Relaxed structures from a DFT study of the reaction O-H* + BCl3 → O-BCl2* + HCl (first ligand exchange) on hydroxylated monoclinic ZrO2(-111), with 4.5 bridging OH per nm²

They can include metastable forms and reference structures, such as a clean host or a free molecule. Learned potentials proposed many of the starting structures, and made any amorphous part.

A slab (BCl3H12O78Zr36), relaxed in r2SCAN+rVV10 with the first 45 atoms held:
130
Lattice="11.9703 0 0 -4.9808 11.1149 0 0 0 25" pbc="T T F"
H 0.136 2.003 6.001
H 6.455 5.707 6.001
H 0.808 9.414 6
H 7.439 2.711 6.131
H 1.79 6.416 6.131
H -3.862 10.115 6.135
O -0.314 2.757 6.399
O 6.005 6.461 6.4
O 0.357 10.167 6.4
O 7.946 3.331 6.665
O 2.297 7.037 6.664
O -3.355 10.739 6.665
O 10.665 0.424 7.316
O 5.014 4.129 7.315
O -0.636 7.834 7.316
O 4.149 0.677 7.63
O 8.146 0.699 7.563
Zr 9.684 2.355 7.648
O -1.501 4.382 7.631
O 2.496 4.404 7.561
Zr 4.033 6.059 7.648
O -3.155 8.109 7.562
O 4.819 8.087 7.63
Zr -1.617 9.764 7.647
Zr 3.741 2.632 8.046
Zr -1.91 6.337 8.046
Zr 4.411 10.042 8.046
Zr 6.226 0.108 8.101
Zr 0.575 3.813 8.1
Zr 6.894 7.518 8.101
O 1.751 2.014 8.175
O 8.07 5.719 8.178
O 2.42 9.424 8.178
Zr 0.501 0.4 8.405
Zr 6.821 4.106 8.405
Zr 1.17 7.811 8.405
O 5.89 2.14 8.743
O 0.24 5.845 8.743
O 6.559 9.55 8.743
O -0.659 2.231 9.026
O 5.661 5.936 9.027
O 0.01 9.641 9.027
O 8.57 3.07 9.241
O 2.919 6.775 9.241
O -2.731 10.48 9.241
O 3.79 3.002 9.992
O -1.846 6.717 9.991
O 4.465 10.414 9.988
O 6.68 0.197 10.313
O 1.034 3.898 10.324
O 7.356 7.606 10.317
O 0.249 0.316 10.542
O 6.557 4.014 10.545
O 0.908 7.72 10.546
Zr 5.561 2.033 10.848
Zr 6.22 9.44 10.837
Zr -0.091 5.736 10.865
O 4.243 0.466 11.024
O -1.403 4.173 11.029
O 4.919 7.874 11.037
Zr -0.282 2.339 11.174
Zr 6.038 6.037 11.171
Zr 0.398 9.741 11.152
Zr 8.617 3.553 11.262
Zr 2.968 7.25 11.263
Zr -2.675 10.977 11.264
O 9.737 1.732 11.4
O 4.084 5.422 11.403
O -1.56 9.147 11.437
Zr 8.426 0.165 11.586
Zr 2.77 3.856 11.598
Zr -2.861 7.552 11.575
O 1.768 1.868 11.904
O 8.102 5.573 11.876
O 2.465 9.277 11.863
O 7.302 1.992 12.113
O 1.648 5.692 12.122
O -4.002 9.406 12.105
O 4.535 2.883 12.45
O 5.25 10.358 12.43
O -1.104 6.61 12.468
O -0.235 2.8 13.204
O 6.074 6.464 13.188
O 0.489 10.266 13.154
O 8.983 3.651 13.399
O 3.321 7.352 13.398
O -2.38 11.09 13.458
O 8.106 0.035 13.678
O 2.426 3.735 13.706
O -3.218 7.438 13.669
Zr 7.825 5.467 14.03
Zr 2.219 9.174 14.021
Zr 1.501 1.788 14.07
Zr -3.598 9.439 14.228
Zr 7.786 2.078 14.342
O 6.584 3.862 14.306
Zr 2.079 5.779 14.346
O 0.911 7.594 14.279
Zr 4.583 3.254 14.393
Zr -1.086 7.016 14.434
Zr 5.251 10.65 14.386
O 0.302 0.136 14.537
O 6.425 8.831 14.635
Zr -0.576 10.997 14.722
O 5.838 1.483 14.79
O 9.836 1.507 14.8
Zr -1.357 3.575 14.791
O 0.143 5.203 14.797
O 4.17 5.203 14.78
Zr 4.959 7.228 14.777
O -1.576 9.055 14.761
O 3.316 1.725 15.148
O -2.349 5.492 15.11
O 3.992 9.162 15.124
O 1.119 9.99 15.679
O 0.349 2.619 15.779
O 6.706 6.286 15.752
O 8.69 3.154 16.032
O 3.001 6.828 16.027
H 7.236 6.868 16.312
H 0.108 1.882 16.351
H 0.837 9.387 16.379
H 8.248 3.901 16.451
H 2.578 7.56 16.487
O -1.315 10.627 16.899
Cl -3.624 9.098 16.976
H 3.526 0.326 17.399
Cl -0.782 7.939 17.389
B -1.825 9.498 17.637
Cl -1.974 9.879 19.405

A slab (BCl3H12O78Zr36), relaxed in r2SCAN+rVV10 with the first 45 atoms held:
130
Lattice="11.9703 0 0 -4.9808 11.1149 0 0 0 25" pbc="T T F"
H 0.136 2.003 6.001
H 6.455 5.707 6.001
H 0.808 9.414 6
H 7.439 2.711 6.131
H 1.79 6.416 6.131
H -3.862 10.115 6.135
O -0.314 2.757 6.399
O 6.005 6.461 6.4
O 0.357 10.167 6.4
O 7.946 3.331 6.665
O 2.297 7.037 6.664
O -3.355 10.739 6.665
O 10.665 0.424 7.316
O 5.014 4.129 7.315
O -0.636 7.834 7.316
O 4.149 0.677 7.63
O 8.146 0.699 7.563
Zr 9.684 2.355 7.648
O -1.501 4.382 7.631
O 2.496 4.404 7.561
Zr 4.033 6.059 7.648
O -3.155 8.109 7.562
O 4.819 8.087 7.63
Zr -1.617 9.764 7.647
Zr 3.741 2.632 8.046
Zr -1.91 6.337 8.046
Zr 4.411 10.042 8.046
Zr 6.226 0.108 8.101
Zr 0.575 3.813 8.1
Zr 6.894 7.518 8.101
O 1.751 2.014 8.175
O 8.07 5.719 8.178
O 2.42 9.424 8.178
Zr 0.501 0.4 8.405
Zr 6.821 4.106 8.405
Zr 1.17 7.811 8.405
O 5.89 2.14 8.743
O 0.24 5.845 8.743
O 6.559 9.55 8.743
O -0.659 2.231 9.026
O 5.661 5.936 9.027
O 0.01 9.641 9.027
O 8.57 3.07 9.241
O 2.919 6.775 9.241
O -2.731 10.48 9.241
O 3.79 3.004 9.991
O -1.845 6.716 9.992
O 4.466 10.416 9.987
O 6.68 0.198 10.312
O 1.033 3.898 10.326
O 7.357 7.606 10.318
O 0.249 0.316 10.543
O 6.557 4.015 10.545
O 0.908 7.72 10.546
Zr 5.561 2.033 10.846
Zr 6.22 9.44 10.838
Zr -0.091 5.736 10.865
O 4.242 0.465 11.019
O -1.402 4.171 11.029
O 4.919 7.874 11.03
Zr -0.283 2.339 11.176
Zr 6.038 6.038 11.17
Zr 0.398 9.742 11.153
Zr 8.617 3.554 11.261
Zr 2.969 7.254 11.261
Zr -2.673 10.976 11.265
O 9.738 1.731 11.401
O 4.084 5.423 11.406
O -1.558 9.145 11.438
Zr 8.425 0.164 11.585
Zr 2.77 3.857 11.596
Zr -2.859 7.55 11.577
O 1.767 1.867 11.905
O 8.101 5.575 11.874
O 2.466 9.28 11.859
O 7.301 1.993 12.11
O 1.649 5.695 12.12
O -3.998 9.404 12.104
O 4.53 2.88 12.448
O 5.241 10.348 12.432
O -1.103 6.602 12.473
O -0.242 2.797 13.213
O 6.076 6.472 13.187
O 0.493 10.275 13.152
O 8.979 3.655 13.394
O 3.33 7.36 13.394
O -2.361 11.092 13.459
O 8.104 0.039 13.678
O 2.426 3.742 13.703
O -3.217 7.437 13.672
Zr 7.828 5.467 14.027
Zr 2.224 9.181 14.018
Zr 1.499 1.78 14.068
Zr -3.597 9.438 14.225
Zr 7.78 2.083 14.333
O 6.578 3.867 14.293
Zr 2.084 5.791 14.333
O 0.912 7.602 14.252
Zr 4.579 3.26 14.389
Zr -1.079 7.019 14.439
Zr 5.253 10.661 14.388
O 0.295 0.138 14.463
O 6.43 8.837 14.648
Zr -0.575 11.001 14.721
O 5.829 1.49 14.787
O 9.832 1.521 14.78
Zr -1.361 3.562 14.802
O 4.168 5.208 14.787
Zr 4.964 7.235 14.776
O -1.572 9.053 14.757
O 0.165 5.224 14.859
O -2.339 5.48 15.102
O 3.995 9.166 15.123
O 3.304 1.74 15.163
O 1.12 9.991 15.675
O 0.366 2.615 15.774
O 6.711 6.285 15.75
O 8.674 3.154 16.027
O 2.991 6.836 16.024
H 7.24 6.871 16.307
H 0.862 3.187 16.368
H 8.229 3.899 16.447
H 0.845 9.397 16.384
H 2.569 7.57 16.481
O -1.312 10.626 16.896
Cl -3.618 9.097 16.969
H 3.491 0.328 17.379
Cl -0.775 7.938 17.378
B -1.825 9.496 17.631
Cl -1.971 9.869 19.4

A slab (BCl3H12O78Zr36), relaxed in r2SCAN+rVV10 with the first 45 atoms held:
130
Lattice="11.9703 0 0 -4.9808 11.1149 0 0 0 25" pbc="T T F"
H 0.136 2.003 6.001
H 6.455 5.707 6.001
H 0.808 9.414 6
H 7.439 2.711 6.131
H 1.79 6.416 6.131
H -3.862 10.115 6.135
O -0.314 2.757 6.399
O 6.005 6.461 6.4
O 0.357 10.167 6.4
O 7.946 3.331 6.665
O 2.297 7.037 6.664
O -3.355 10.739 6.665
O 10.665 0.424 7.316
O 5.014 4.129 7.315
O -0.636 7.834 7.316
O 4.149 0.677 7.63
O 8.146 0.699 7.563
Zr 9.684 2.355 7.648
O -1.501 4.382 7.631
O 2.496 4.404 7.561
Zr 4.033 6.059 7.648
O -3.155 8.109 7.562
O 4.819 8.087 7.63
Zr -1.617 9.764 7.647
Zr 3.741 2.632 8.046
Zr -1.91 6.337 8.046
Zr 4.411 10.042 8.046
Zr 6.226 0.108 8.101
Zr 0.575 3.813 8.1
Zr 6.894 7.518 8.101
O 1.751 2.014 8.175
O 8.07 5.719 8.178
O 2.42 9.424 8.178
Zr 0.501 0.4 8.405
Zr 6.821 4.106 8.405
Zr 1.17 7.811 8.405
O 5.89 2.14 8.743
O 0.24 5.845 8.743
O 6.559 9.55 8.743
O -0.659 2.231 9.026
O 5.661 5.936 9.027
O 0.01 9.641 9.027
O 8.57 3.07 9.241
O 2.919 6.775 9.241
O -2.731 10.48 9.241
O 3.791 3.007 9.99
O -1.846 6.72 9.991
O 4.466 10.414 9.988
O 6.681 0.195 10.31
O 1.032 3.899 10.327
O 7.358 7.605 10.316
O 0.248 0.314 10.545
O 6.558 4.016 10.545
O 0.909 7.723 10.544
Zr 5.559 2.033 10.845
Zr 6.225 9.438 10.839
Zr -0.094 5.74 10.867
O 4.239 0.466 11.018
O -1.402 4.171 11.029
O 4.918 7.875 11.026
Zr 0.397 9.744 11.149
Zr -0.282 2.339 11.174
Zr 6.038 6.041 11.168
Zr 8.617 3.551 11.261
Zr 2.968 7.257 11.261
Zr -2.677 10.974 11.268
O 9.739 1.726 11.399
O 4.085 5.428 11.41
O -1.556 9.147 11.441
Zr 8.426 0.162 11.585
Zr 2.769 3.861 11.595
Zr -2.857 7.552 11.581
O 1.768 1.868 11.904
O 8.102 5.576 11.875
O 2.46 9.28 11.866
O 7.301 1.988 12.106
O 1.648 5.702 12.119
O -4.002 9.397 12.111
O 4.533 2.885 12.442
O 5.245 10.339 12.439
O -1.102 6.606 12.472
O 0.499 10.298 13.149
O -0.242 2.793 13.212
O 6.083 6.498 13.185
O 8.98 3.642 13.387
O 3.328 7.366 13.397
O -2.368 11.084 13.455
O 8.106 0.039 13.68
O 2.425 3.753 13.697
O -3.205 7.442 13.684
Zr 7.832 5.461 14.018
Zr 2.222 9.185 14.024
Zr 1.501 1.779 14.066
Zr 7.784 2.081 14.332
O 6.582 3.87 14.279
Zr 2.084 5.794 14.333
O 0.911 7.609 14.264
Zr -3.576 9.432 14.251
Zr 4.583 3.268 14.382
Zr 5.259 10.662 14.39
O 0.305 0.129 14.49
Zr -1.08 7.018 14.451
O 6.435 8.848 14.732
Zr -0.57 11.017 14.703
O 5.838 1.495 14.787
O 9.836 1.515 14.783
Zr -1.358 3.559 14.799
O 4.174 5.216 14.785
Zr 4.966 7.236 14.777
O -1.541 9.077 14.762
O 0.163 5.23 14.852
O 3.314 1.748 15.112
O -2.341 5.46 15.075
O 3.99 9.169 15.125
O 6.722 6.275 15.75
O 1.091 9.988 15.692
O 0.369 2.615 15.766
O 8.675 3.151 16.024
O 2.997 6.837 16.027
H 7.289 6.861 16.265
H 0.863 3.121 16.418
H 8.229 3.895 16.445
H 0.796 9.39 16.388
H 2.577 7.575 16.48
O -3.485 8.97 16.521
H 7.624 9.1 16.939
Cl -1.182 7.615 17.301
Cl -1.506 10.706 17.354
B -2.435 9.038 17.521
Cl -3.15 8.944 19.191

A slab (BCl3H12O78Zr36), relaxed in r2SCAN+rVV10 with the first 45 atoms held:
130
Lattice="11.9703 0 0 -4.9808 11.1149 0 0 0 25" pbc="T T F"
H 0.136 2.003 6.001
H 6.455 5.707 6.001
H 0.808 9.414 6
H 7.439 2.71 6.131
H 1.79 6.416 6.131
H -3.862 10.115 6.135
O -0.314 2.757 6.399
O 6.005 6.461 6.4
O 0.357 10.167 6.4
O 7.946 3.331 6.665
O 2.297 7.037 6.664
O -3.355 10.739 6.665
O 10.665 0.424 7.316
O 5.014 4.129 7.315
O -0.636 7.834 7.316
O 4.15 0.677 7.63
O 8.146 0.699 7.563
Zr 9.684 2.355 7.648
O -1.501 4.382 7.631
O 2.496 4.404 7.561
Zr 4.033 6.059 7.648
O -3.154 8.109 7.562
O 4.819 8.087 7.63
Zr -1.617 9.764 7.648
Zr 3.741 2.632 8.046
Zr -1.91 6.337 8.046
Zr 4.411 10.042 8.046
Zr 6.226 0.108 8.101
Zr 0.575 3.813 8.1
Zr 6.894 7.518 8.101
O 1.75 2.014 8.175
O 8.07 5.719 8.178
O 2.42 9.424 8.178
Zr 0.501 0.4 8.405
Zr 6.821 4.106 8.405
Zr 1.17 7.811 8.405
O 5.89 2.14 8.743
O 0.24 5.845 8.743
O 6.559 9.55 8.743
O -0.659 2.231 9.026
O 5.661 5.936 9.027
O 0.01 9.641 9.027
O 8.57 3.07 9.241
O 2.919 6.775 9.241
O -2.731 10.48 9.24
O 3.79 3.003 9.991
O -1.845 6.716 9.991
O 4.466 10.416 9.987
O 6.68 0.198 10.311
O 1.033 3.898 10.325
O 7.357 7.606 10.318
O 0.249 0.315 10.543
O 6.557 4.014 10.544
O 0.908 7.72 10.545
Zr 5.561 2.033 10.846
Zr 6.22 9.44 10.838
Zr -0.091 5.736 10.865
O 4.242 0.465 11.019
O -1.402 4.171 11.029
O 4.919 7.874 11.03
Zr -0.283 2.339 11.176
Zr 6.038 6.038 11.17
Zr 0.398 9.742 11.153
Zr 8.617 3.554 11.261
Zr 2.969 7.254 11.26
Zr -2.673 10.977 11.264
O 9.737 1.731 11.4
O 4.084 5.423 11.406
O -1.558 9.145 11.438
Zr 8.425 0.164 11.584
Zr 2.77 3.857 11.596
Zr -2.86 7.55 11.576
O 1.767 1.867 11.905
O 8.101 5.574 11.874
O 2.465 9.279 11.859
O 7.301 1.993 12.11
O 1.648 5.695 12.12
O -3.998 9.404 12.103
O 4.531 2.879 12.448
O 5.241 10.348 12.431
O -1.103 6.602 12.472
O -0.242 2.797 13.212
O 6.076 6.471 13.187
O 0.492 10.275 13.152
O 8.979 3.655 13.394
O 3.33 7.36 13.393
O -2.361 11.092 13.459
O 8.104 0.039 13.677
O 2.426 3.741 13.703
O -3.217 7.437 13.671
Zr 7.828 5.467 14.027
Zr 2.223 9.18 14.018
Zr 1.499 1.78 14.068
Zr -3.598 9.438 14.224
Zr 7.781 2.083 14.333
O 6.578 3.867 14.294
Zr 2.084 5.791 14.332
O 0.912 7.602 14.253
Zr 4.579 3.26 14.389
Zr -1.08 7.019 14.439
Zr 5.253 10.661 14.387
O 0.294 0.138 14.462
O 6.429 8.836 14.646
Zr -0.575 11 14.721
O 5.829 1.489 14.787
O 9.831 1.52 14.778
Zr -1.361 3.562 14.801
O 4.167 5.208 14.786
Zr 4.963 7.235 14.776
O -1.573 9.054 14.756
O 0.164 5.223 14.858
O -2.339 5.48 15.102
O 3.994 9.166 15.123
O 3.304 1.74 15.162
O 1.12 9.991 15.675
O 0.365 2.614 15.773
O 6.71 6.285 15.75
O 8.676 3.154 16.026
O 2.993 6.836 16.024
H 7.239 6.87 16.309
H 0.861 3.181 16.372
H 8.232 3.898 16.449
H 0.844 9.394 16.383
H 2.573 7.572 16.482
O -1.313 10.625 16.896
Cl -3.62 9.096 16.968
H 3.495 0.326 17.383
Cl -0.778 7.935 17.377
B -1.827 9.494 17.63
Cl -1.972 9.866 19.4

A slab (BCl2H11O78Zr36), relaxed in r2SCAN+rVV10 with the first 45 atoms held:
128
Lattice="11.9703 0 0 -4.9808 11.1149 0 0 0 25" pbc="T T F"
H 0.136 2.003 6.001
H 6.455 5.707 6.001
H 0.808 9.414 6
H 7.439 2.711 6.131
H 1.79 6.416 6.131
H -3.862 10.115 6.135
O -0.314 2.757 6.399
O 6.005 6.461 6.4
O 0.357 10.167 6.4
O 7.946 3.331 6.665
O 2.297 7.037 6.664
O -3.355 10.739 6.665
O 10.665 0.424 7.316
O 5.014 4.129 7.315
O -0.636 7.834 7.316
O 4.149 0.677 7.63
O 8.146 0.699 7.563
Zr 9.684 2.355 7.648
O -1.501 4.382 7.631
O 2.496 4.404 7.561
Zr 4.033 6.059 7.648
O -3.155 8.109 7.562
O 4.819 8.087 7.63
Zr -1.617 9.764 7.647
Zr 3.741 2.632 8.046
Zr -1.91 6.337 8.046
Zr 4.411 10.042 8.046
Zr 6.226 0.108 8.101
Zr 0.575 3.813 8.1
Zr 6.894 7.518 8.101
O 1.751 2.014 8.175
O 8.07 5.719 8.178
O 2.42 9.424 8.178
Zr 0.501 0.4 8.405
Zr 6.821 4.106 8.405
Zr 1.17 7.811 8.405
O 5.89 2.14 8.743
O 0.24 5.845 8.743
O 6.559 9.55 8.743
O -0.659 2.231 9.026
O 5.661 5.936 9.027
O 0.01 9.641 9.027
O 8.57 3.07 9.241
O 2.919 6.775 9.241
O -2.731 10.48 9.241
O 3.789 2.995 9.992
O -1.847 6.72 9.991
O 4.459 10.418 9.981
O 6.672 0.196 10.31
O 1.037 3.887 10.329
O 7.353 7.594 10.311
O 0.25 0.318 10.542
O 6.563 4.022 10.544
O 0.91 7.725 10.544
Zr 5.558 2.032 10.843
Zr 6.226 9.437 10.836
Zr -0.09 5.735 10.859
O -1.399 4.17 11.027
O 4.917 7.877 11.037
O 4.243 0.463 11.062
Zr -0.28 2.331 11.173
Zr 6.04 6.042 11.168
Zr 0.397 9.744 11.159
Zr 8.619 3.559 11.258
Zr 2.967 7.257 11.257
Zr -2.683 10.951 11.286
O 9.735 1.736 11.394
O 4.081 5.427 11.398
O -1.55 9.14 11.447
Zr 8.423 0.17 11.573
Zr 2.772 3.861 11.593
Zr -2.861 7.56 11.587
O 1.783 1.841 11.926
O 8.109 5.585 11.891
O 2.45 9.285 11.873
O 7.296 1.995 12.104
O 1.653 5.7 12.113
O -4.01 9.393 12.075
O 4.554 2.913 12.438
O 5.23 10.37 12.412
O -1.087 6.598 12.459
O -0.231 2.785 13.201
O 6.074 6.464 13.185
O 0.458 10.235 13.193
O 8.973 3.633 13.386
O 3.321 7.36 13.396
O -2.376 11.016 13.534
O 8.095 0.044 13.671
O 2.431 3.749 13.689
O -3.136 7.476 13.691
Zr 7.82 5.488 14.029
Zr 2.205 9.173 14.031
Zr 1.504 1.767 14.071
Zr 7.801 2.096 14.328
O 6.599 3.891 14.345
Zr 2.1 5.779 14.332
O 0.921 7.58 14.297
Zr -3.695 9.429 14.334
Zr 4.587 3.292 14.374
Zr -1.04 6.91 14.44
Zr 5.209 10.659 14.366
O 0.254 0.149 14.523
O 6.352 8.84 14.535
O 5.84 1.519 14.763
O 9.825 1.514 14.786
Zr -1.359 3.536 14.786
O 0.152 5.178 14.757
O 4.178 5.226 14.777
Zr 4.947 7.24 14.783
Zr -0.523 11.097 14.751
O -1.463 9.045 15.037
O 3.331 1.776 15.091
O -2.34 5.428 15.067
O 3.966 9.171 15.144
O 6.752 6.392 15.736
O 1.169 10.059 15.686
O 0.374 2.627 15.768
O 8.696 3.134 16.04
O 2.999 6.821 16.028
H 7.294 7.053 16.2
O -3.41 8.93 16.324
H 0.215 1.944 16.428
B -2.051 8.957 16.352
H 8.26 3.889 16.452
H 2.552 7.543 16.481
H 0.997 9.64 16.534
Cl -1.144 7.495 17.23
Cl -1.395 10.666 17.259

A slab (BCl2H11O78Zr36), relaxed in r2SCAN+rVV10 with the first 45 atoms held:
128
Lattice="11.9703 0 0 -4.9808 11.1149 0 0 0 25" pbc="T T F"
H 0.136 2.003 6.001
H 6.455 5.707 6.001
H 0.808 9.414 6
H 7.439 2.71 6.131
H 1.79 6.416 6.131
H -3.862 10.115 6.135
O -0.314 2.757 6.399
O 6.005 6.461 6.4
O 0.357 10.167 6.4
O 7.946 3.331 6.665
O 2.297 7.037 6.664
O -3.355 10.739 6.665
O 10.665 0.424 7.316
O 5.014 4.129 7.315
O -0.636 7.834 7.316
O 4.15 0.677 7.63
O 8.146 0.699 7.563
Zr 9.684 2.355 7.648
O -1.501 4.382 7.631
O 2.496 4.404 7.561
Zr 4.033 6.059 7.648
O -3.154 8.109 7.562
O 4.819 8.087 7.63
Zr -1.617 9.764 7.648
Zr 3.741 2.632 8.046
Zr -1.91 6.337 8.046
Zr 4.411 10.042 8.046
Zr 6.226 0.108 8.101
Zr 0.575 3.813 8.1
Zr 6.894 7.518 8.101
O 1.75 2.014 8.175
O 8.07 5.719 8.178
O 2.42 9.424 8.178
Zr 0.501 0.4 8.405
Zr 6.821 4.106 8.405
Zr 1.17 7.811 8.405
O 5.89 2.14 8.743
O 0.24 5.845 8.743
O 6.559 9.55 8.743
O -0.659 2.231 9.026
O 5.661 5.936 9.027
O 0.01 9.641 9.027
O 8.57 3.07 9.241
O 2.919 6.775 9.241
O -2.731 10.48 9.24
O 3.788 2.994 9.992
O -1.847 6.72 9.991
O 4.459 10.418 9.981
O 6.672 0.195 10.31
O 1.036 3.887 10.328
O 7.353 7.594 10.311
O 0.25 0.318 10.542
O 6.563 4.021 10.544
O 0.91 7.725 10.543
Zr 5.558 2.032 10.843
Zr 6.226 9.437 10.836
Zr -0.091 5.735 10.859
O -1.399 4.17 11.027
O 4.917 7.878 11.036
O 4.243 0.463 11.063
Zr -0.28 2.331 11.173
Zr 6.04 6.042 11.168
Zr 0.397 9.744 11.159
Zr 8.619 3.559 11.258
Zr 2.967 7.257 11.257
Zr -2.683 10.951 11.286
O 9.735 1.736 11.394
O 4.081 5.427 11.398
O -1.55 9.14 11.447
Zr 8.423 0.17 11.573
Zr 2.772 3.86 11.592
Zr -2.862 7.561 11.586
O 1.783 1.841 11.926
O 8.109 5.585 11.891
O 2.45 9.285 11.873
O 7.296 1.995 12.104
O 1.653 5.7 12.113
O -4.01 9.394 12.074
O 4.553 2.913 12.438
O 5.231 10.369 12.412
O -1.087 6.598 12.458
O -0.231 2.784 13.201
O 6.074 6.464 13.185
O 0.457 10.234 13.194
O 8.973 3.633 13.386
O 3.322 7.361 13.396
O -2.376 11.016 13.534
O 8.095 0.044 13.67
O 2.431 3.749 13.689
O -3.136 7.477 13.691
Zr 7.819 5.488 14.029
Zr 2.205 9.173 14.031
Zr 1.503 1.767 14.071
Zr 7.801 2.096 14.327
O 6.598 3.892 14.343
Zr 2.1 5.779 14.331
O 0.92 7.58 14.294
Zr -3.696 9.429 14.335
Zr 4.586 3.293 14.374
Zr -1.039 6.91 14.439
Zr 5.208 10.659 14.365
O 0.254 0.149 14.521
O 6.351 8.84 14.536
O 5.839 1.521 14.763
O 9.825 1.514 14.785
Zr -1.359 3.536 14.786
O 0.152 5.179 14.758
O 4.178 5.226 14.776
Zr 4.947 7.24 14.782
Zr -0.524 11.097 14.752
O -1.463 9.045 15.037
O 3.33 1.776 15.091
O -2.34 5.428 15.067
O 3.966 9.172 15.145
O 6.751 6.392 15.737
O 1.171 10.061 15.684
O 0.374 2.628 15.767
O 8.696 3.133 16.04
O 2.997 6.821 16.027
H 7.292 7.051 16.202
O -3.41 8.935 16.326
H 0.22 1.949 16.432
B -2.051 8.956 16.353
H 8.26 3.887 16.454
H 2.55 7.541 16.482
H 1.021 9.668 16.548
Cl -1.149 7.494 17.232
Cl -1.39 10.667 17.26

A slab (BCl2H11O78Zr36), relaxed in r2SCAN+rVV10 with the first 45 atoms held:
128
Lattice="11.9703 0 0 -4.9808 11.1149 0 0 0 25" pbc="T T F"
H 0.136 2.003 6.001
H 6.455 5.707 6.001
H 0.808 9.414 6
H 7.439 2.711 6.131
H 1.79 6.416 6.131
H -3.862 10.115 6.135
O -0.314 2.757 6.399
O 6.005 6.461 6.4
O 0.357 10.167 6.4
O 7.946 3.331 6.665
O 2.297 7.037 6.664
O -3.355 10.739 6.665
O 10.665 0.424 7.316
O 5.014 4.129 7.315
O -0.636 7.834 7.316
O 4.149 0.677 7.63
O 8.146 0.699 7.563
Zr 9.684 2.355 7.648
O -1.501 4.382 7.631
O 2.496 4.404 7.561
Zr 4.033 6.059 7.648
O -3.155 8.109 7.562
O 4.819 8.087 7.63
Zr -1.617 9.764 7.647
Zr 3.741 2.632 8.046
Zr -1.91 6.337 8.046
Zr 4.411 10.042 8.046
Zr 6.226 0.108 8.101
Zr 0.575 3.813 8.1
Zr 6.894 7.518 8.101
O 1.751 2.014 8.175
O 8.07 5.719 8.178
O 2.42 9.424 8.178
Zr 0.501 0.4 8.405
Zr 6.821 4.106 8.405
Zr 1.17 7.811 8.405
O 5.89 2.14 8.743
O 0.24 5.845 8.743
O 6.559 9.55 8.743
O -0.659 2.231 9.026
O 5.661 5.936 9.027
O 0.01 9.641 9.027
O 8.57 3.07 9.241
O 2.919 6.775 9.241
O -2.731 10.48 9.241
O 3.787 2.985 9.994
O -1.848 6.718 9.991
O 4.462 10.42 9.976
O 6.667 0.199 10.312
O 1.038 3.882 10.328
O 7.355 7.6 10.316
O 0.254 0.318 10.542
O 6.563 4.021 10.542
O 0.906 7.722 10.546
Zr 5.558 2.034 10.844
Zr 6.224 9.44 10.838
Zr -0.086 5.73 10.853
O -1.396 4.168 11.023
O 4.919 7.877 11.039
O 4.246 0.46 11.083
Zr -0.279 2.328 11.178
Zr 6.039 6.038 11.167
Zr 0.397 9.744 11.179
Zr 8.622 3.564 11.256
Zr 2.966 7.255 11.252
Zr -2.678 10.948 11.288
O 9.735 1.744 11.392
O 4.078 5.423 11.389
O -1.554 9.133 11.444
Zr 8.422 0.176 11.563
Zr 2.773 3.859 11.594
Zr -2.868 7.559 11.582
O 1.789 1.831 11.936
O 8.109 5.585 11.889
O 2.459 9.285 11.857
O 7.298 2.004 12.105
O 1.65 5.697 12.108
O -4.004 9.404 12.094
O 4.556 2.914 12.441
O 5.227 10.39 12.388
O -1.104 6.579 12.456
O -0.229 2.784 13.206
O 6.066 6.431 13.18
O 0.451 10.187 13.215
O 8.983 3.647 13.392
O 3.32 7.354 13.385
O -2.363 10.995 13.57
O 8.101 0.045 13.652
O 2.428 3.75 13.684
O -3.153 7.476 13.691
Zr 7.815 5.487 14.032
Zr 2.211 9.163 14.012
Zr 1.509 1.764 14.078
Zr 7.805 2.096 14.318
O 6.603 3.892 14.332
Zr 2.094 5.779 14.332
O 0.91 7.568 14.281
Zr -3.696 9.428 14.326
Zr 5.211 10.654 14.343
Zr 4.586 3.308 14.376
Zr -1.045 6.878 14.419
O 6.348 8.823 14.393
O 0.251 0.139 14.473
Zr 4.473 0.025 14.807
O 9.825 1.511 14.778
O 5.845 1.551 14.792
Zr -1.36 3.526 14.797
O 0.148 5.161 14.767
O 4.167 5.233 14.777
Zr 4.946 7.243 14.766
O 3.327 1.801 15.106
O -2.347 5.438 15.112
O -1.549 8.906 15.083
O 3.987 9.17 15.134
O 1.256 10.074 15.642
O 6.714 6.37 15.725
O 0.369 2.604 15.771
O 8.694 3.122 16.041
O 2.974 6.832 16.016
H 7.214 7.006 16.266
H 0.226 1.93 16.445
B -1.276 9.232 16.41
H 8.257 3.875 16.454
H 2.505 7.543 16.465
H 1.368 10.032 16.593
O -1.108 10.506 16.712
Cl -3.944 9.098 16.847
Cl -0.738 7.788 17.386
